Relaxed structures: In0.75Al0.1875Ga0.0625As/AlAs0.0625Sb0.9375 on In0.875Al0.125As(001)

Each layer is strained to the substrate's lattice, and an alloy is one quasirandom cell.

Bulk AlAs0.0625Sb0.9375, strained in its (001) plane (AlAs0.0625Sb0.9375), relaxed in r2SCAN+rVV10:
{"group": "P-4m2", "cell": {"a": 8.533, "c": 12.458}, "sites": [["Al", "4j", 0, 0.2376, 0.1176], ["Al", "4j", 0, 0.25, 0.6253], ["Al", "4k", 0.2482, 0.5, 0.3728], ["Al", "4k", 0.2494, 0.5, 0.8749], ["As", "1a", 0, 0, 0], ["Sb", "1b", 0.5, 0.5, 0], ["Sb", "1c", 0.5, 0.5, 0.5], ["Sb", "1d", 0, 0, 0.5], ["Sb", "2g", 0, 0.5, 0.0006], ["Sb", "2g", 0, 0.5, 0.5], ["Sb", "8l", 0.2472, 0.2481, 0.2475]]}

A superlattice of the two layers (28 Al, 26 As, 1 Ga, 19 In and 22 Sb atoms), relaxed in r2SCAN:
96
Lattice="8.5334 0 0 0 8.5334 0 0 0 36.4242" pbc="T T T"
In 4.233 4.262 0.636
In 0.001 0.006 0.746
Al 4.259 0.006 0.725
In 0.034 4.262 0.701
As 6.279 0.005 2.143
As 2.249 0.014 2.167
As 2.163 4.252 2.239
As 6.373 4.262 2.164
In 6.336 2.132 3.708
In 2.201 6.415 3.718
In 6.332 6.401 3.692
In 2.203 2.118 3.771
As 8.525 6.407 5.128
As 8.511 2.13 5.178
As 4.275 6.399 5.345
As 4.299 2.135 5.391
Ga 4.285 4.288 6.703
In 8.504 4.29 6.68
Al 4.288 8.513 6.688
In 8.502 8.514 6.672
As 2.231 8.532 8.039
As 2.235 4.268 8.075
As 6.293 8.43 8.133
As 6.287 4.367 8.166
In 2.199 2.117 9.588
In 6.34 2.117 9.578
In 2.191 6.415 9.591
Al 6.339 6.418 9.581
As 8.425 6.394 10.924
As 8.53 2.141 11.019
As 4.375 6.496 11.101
As 4.276 2.039 11.199
In 8.494 4.293 12.523
In 8.51 8.508 12.5
In 4.302 4.292 12.58
Al 4.29 8.511 12.554
As 2.223 8.507 13.918
As 2.117 4.287 14.025
As 6.31 8.528 13.98
As 6.415 4.271 14.134
In 2.147 2.102 15.487
In 2.146 6.427 15.533
In 6.389 2.077 15.588
In 6.388 6.455 15.6
As 0.039 2.09 17.084
As 4.229 2.105 17.112
As 0.03 6.442 17.105
As 4.237 6.427 17.134
Al 0.019 4.262 18.338
Al 4.249 4.262 18.373
Al 0.106 0.004 18.465
Al 4.163 0.004 18.472
As 2.132 0.002 19.922
Sb 6.403 0.004 19.914
Sb 2.124 4.265 19.928
Sb 6.41 4.262 19.895
Al 2.131 2.026 21.38
Al 2.131 6.507 21.376
Al 6.404 2.134 21.466
Al 6.404 6.399 21.459
Sb 0.023 2.118 22.994
Sb 4.245 2.119 22.989
Sb 0.022 6.415 22.99
Sb 4.246 6.414 22.985
Al 0.017 4.267 24.548
Al 4.253 4.267 24.546
Al 4.269 -0.001 24.569
Al 0 8.532 24.571
Sb 2.134 0 26.13
Sb 6.402 0 26.132
Sb 2.135 4.267 26.125
Sb 6.401 4.267 26.125
Al 2.133 2.136 27.687
Al 6.404 2.122 27.709
Al 2.133 6.397 27.687
Al 6.404 6.411 27.709
Sb 0.017 2.122 29.273
Sb 4.253 2.114 29.262
Sb 0.017 6.411 29.272
Sb 4.253 6.419 29.261
Al 0.004 4.268 30.822
Al 4.264 4.268 30.79
Al 0.106 -0.001 30.867
Al 4.167 -0.001 30.867
As 2.136 8.532 32.317
Sb 6.403 8.531 32.322
Sb 2.151 4.268 32.371
Sb 6.384 4.269 32.371
Al 2.15 2.006 33.799
Al 2.15 6.527 33.805
Al 6.384 2.109 33.906
Al 6.384 6.424 33.914
Sb 4.237 2.013 35.433
Sb 0.03 2.11 35.373
Sb 0.032 6.423 35.383
Sb 4.235 6.521 35.444
